Relaxed crystal structures

Li2MgBr4 (Cmmm), relaxed in r2SCAN:
{"group": "Cmmm", "cell": {"a": 7.794, "b": 11.019, "c": 3.865}, "sites": [["Li", "4e", 0.25, 0.25, 0], ["Mg", "2c", 0.5, 0, 0.5], ["Br", "4g", 0.2616, 0, 0], ["Br", "4j", 0, 0.2579, 0.5]]}

Rb2MgBr4 (I4/mmm), relaxed in r2SCAN:
{"group": "I4/mmm", "cell": {"a": 5.321, "c": 17.013}, "sites": [["Rb", "4e", 0, 0, 0.3588], ["Mg", "2a", 0, 0, 0], ["Br", "4c", 0, 0.5, 0], ["Br", "4e", 0, 0, 0.1574]]}

Cs2MgBr4 (P21/m), relaxed in r2SCAN:
{"group": "P2_1/m", "cell": {"a": 7.522, "b": 7.789, "c": 10.376, "beta": 110.23}, "sites": [["Cs", "2e", 0.8222, 0.25, 0.5918], ["Cs", "2e", 0.6913, 0.25, 0.0314], ["Mg", "2e", 0.308, 0.25, 0.2236], ["Br", "2e", 0.1487, 0.25, 0.9665], ["Br", "2e", 0.0815, 0.25, 0.3496], ["Br", "4f", 0.5212, 0.9968, 0.2846]]}

Cs2MgI4 (Fd-3m), relaxed in r2SCAN:
{"group": "Fd-3m", "origin": 2, "cell": {"a": 14.48}, "sites": [["Cs", "16d", 0.5, 0.5, 0.5], ["Mg", "8a", 0.125, 0.125, 0.125], ["I", "32e", 0.2349, 0.2349, 0.2349]]}

CsI (Fm-3m), relaxed in r2SCAN:
{"group": "Fm-3m", "cell": {"a": 7.787}, "sites": [["Cs", "4a", 0, 0, 0], ["I", "4b", 0.5, 0.5, 0.5]]}

CsLiMgI4 (I-4), relaxed in r2SCAN:
{"group": "I-4", "cell": {"a": 8.163, "c": 9.816}, "sites": [["Cs", "2b", 0, 0, 0.5], ["Li", "2c", 0, 0.5, 0.25], ["Mg", "2a", 0, 0, 0], ["I", "8g", 0.1709, 0.2159, 0.1599]]}

CsNaMgI4 (I-4), relaxed in r2SCAN:
{"group": "I-4", "cell": {"a": 8.329, "c": 9.622}, "sites": [["Cs", "2b", 0, 0, 0.5], ["Na", "2c", 0, 0.5, 0.25], ["Mg", "2a", 0, 0, 0], ["I", "8g", 0.189, 0.195, 0.1614]]}

RbLiMgI4 (I-4), relaxed in r2SCAN:
{"group": "I-4", "cell": {"a": 7.991, "c": 9.441}, "sites": [["Rb", "2b", 0, 0, 0.5], ["Li", "2c", 0, 0.5, 0.25], ["Mg", "2a", 0, 0, 0], ["I", "8g", 0.1854, 0.213, 0.1645]]}

CsNaMgI4 (I222), relaxed in r2SCAN:
{"group": "I222", "cell": {"a": 9.463, "b": 9.19, "c": 7.694}, "sites": [["Cs", "2b", 0.5, 0, 0], ["Na", "2c", 0, 0, 0.5], ["Mg", "2a", 0, 0, 0], ["I", "8k", 0.161, 0.17, 0.2169]]}

FrLiMgI4 (I222), relaxed in r2SCAN:
{"group": "I222", "cell": {"a": 9.724, "b": 9.539, "c": 7.118}, "sites": [["Fr", "2b", 0.5, 0, 0], ["Li", "2c", 0, 0, 0.5], ["Mg", "2a", 0, 0, 0], ["I", "8k", 0.156, 0.1553, 0.2442]]}

FrLiMgI4 (P4/nbm), relaxed in r2SCAN:
{"group": "P4/nbm", "origin": 1, "cell": {"a": 9.585, "c": 7.114}, "sites": [["Fr", "2a", 0, 0, 0], ["Li", "2c", 0, 0.5, 0], ["Mg", "2d", 0, 0.5, 0.5], ["I", "8m", 0.156, 0.656, 0.2537]]}

FrLiMgI4 (Ama2), relaxed in r2SCAN:
{"group": "Ama2", "cell": {"a": 13.44, "b": 13.074, "c": 7.541}, "sites": [["Fr", "4a", 0, 0, 0.72], ["Li", "4b", 0.25, 0.3444, 0.8019], ["Mg", "4b", 0.25, 0.2188, 0.2173], ["I", "8c", 0.0944, 0.2445, -0.0158], ["I", "4b", 0.25, 0.0501, 0.4297], ["I", "4b", 0.25, 0.3839, 0.4435]]}
